Relaxed crystal structures

Na2WO4 (P2/c), relaxed in PBE:
{"group": "P2/c", "cell": {"a": 6.266, "b": 6.734, "c": 5.316, "beta": 104.85}, "sites": [["W", "2e", 0, 0.1409, 0.25], ["Na", "2e", 0, 0.6197, 0.25], ["Na", "2f", 0.5, 0.23, 0.25], ["O", "4g", 0.1999, 0.3194, 0.4228], ["O", "4g", 0.1681, 0.9059, 0.4951]]}

WO3 (P4/ncc), relaxed in PBE:
{"group": "P4/ncc", "origin": 2, "cell": {"a": 5.321, "c": 8.031}, "sites": [["W", "4c", 0.25, 0.25, 0.2846], ["O", "4c", 0.25, 0.25, 0.0027], ["O", "8f", 0.0231, 0.9769, 0.25]]}

Na2W2O7 (C2/m), relaxed in PBE:
{"group": "C2/m", "cell": {"a": 7.521, "b": 9.443, "c": 5.428, "beta": 103.77}, "sites": [["Na", "4g", 0, 0.3128, 0], ["W", "4i", 0.227, 0, 0.4107], ["O", "2c", 0, 0, 0.5], ["O", "4i", 0.4, 0, 0.6971], ["O", "8j", 0.2367, 0.153, 0.2278]]}

Na2W2O7 (C2/m), relaxed in PBE:
{"group": "C2/m", "cell": {"a": 6.49, "b": 9.868, "c": 5.75, "beta": 101.1}, "sites": [["Na", "4g", 0, 0.3149, 0], ["W", "4i", 0.2552, 0, 0.3842], ["O", "2c", 0, 0, 0.5], ["O", "4i", 0.43, 0, 0.686], ["O", "8j", 0.2182, 0.1489, 0.2117]]}

Na2WO4 (Fddd), relaxed in PBE:
{"group": "Fddd", "origin": 2, "cell": {"a": 6.539, "b": 12.851, "c": 10.686}, "sites": [["W", "8a", 0.125, 0.125, 0.125], ["Na", "16g", 0.125, 0.125, 0.4451], ["O", "32h", 0.9684, 0.0473, 0.2262]]}

Na2WO4 (C2/c), relaxed in PBE:
{"group": "C2/c", "cell": {"a": 11.131, "b": 7.022, "c": 5.109, "beta": 112.99}, "sites": [["W", "4e", 0, 0.1486, 0.25], ["Na", "8f", 0.2197, 0.3918, 0.163], ["O", "8f", 0.1152, 0.3134, 0.4846], ["O", "8f", 0.1053, 0.915, 0.5395]]}

Na2WO4 (C2/c), relaxed in PBE:
{"group": "C2/c", "cell": {"a": 6.543, "b": 12.23, "c": 5.322, "beta": 115.02}, "sites": [["W", "4e", 0, 0.077, 0.25], ["Na", "4e", 0, 0.3574, 0.25], ["Na", "4e", 0, 0.7857, 0.25], ["O", "8f", 0.2074, 0.1742, 0.245], ["O", "8f", 0.167, 0.0529, 0.6465]]}
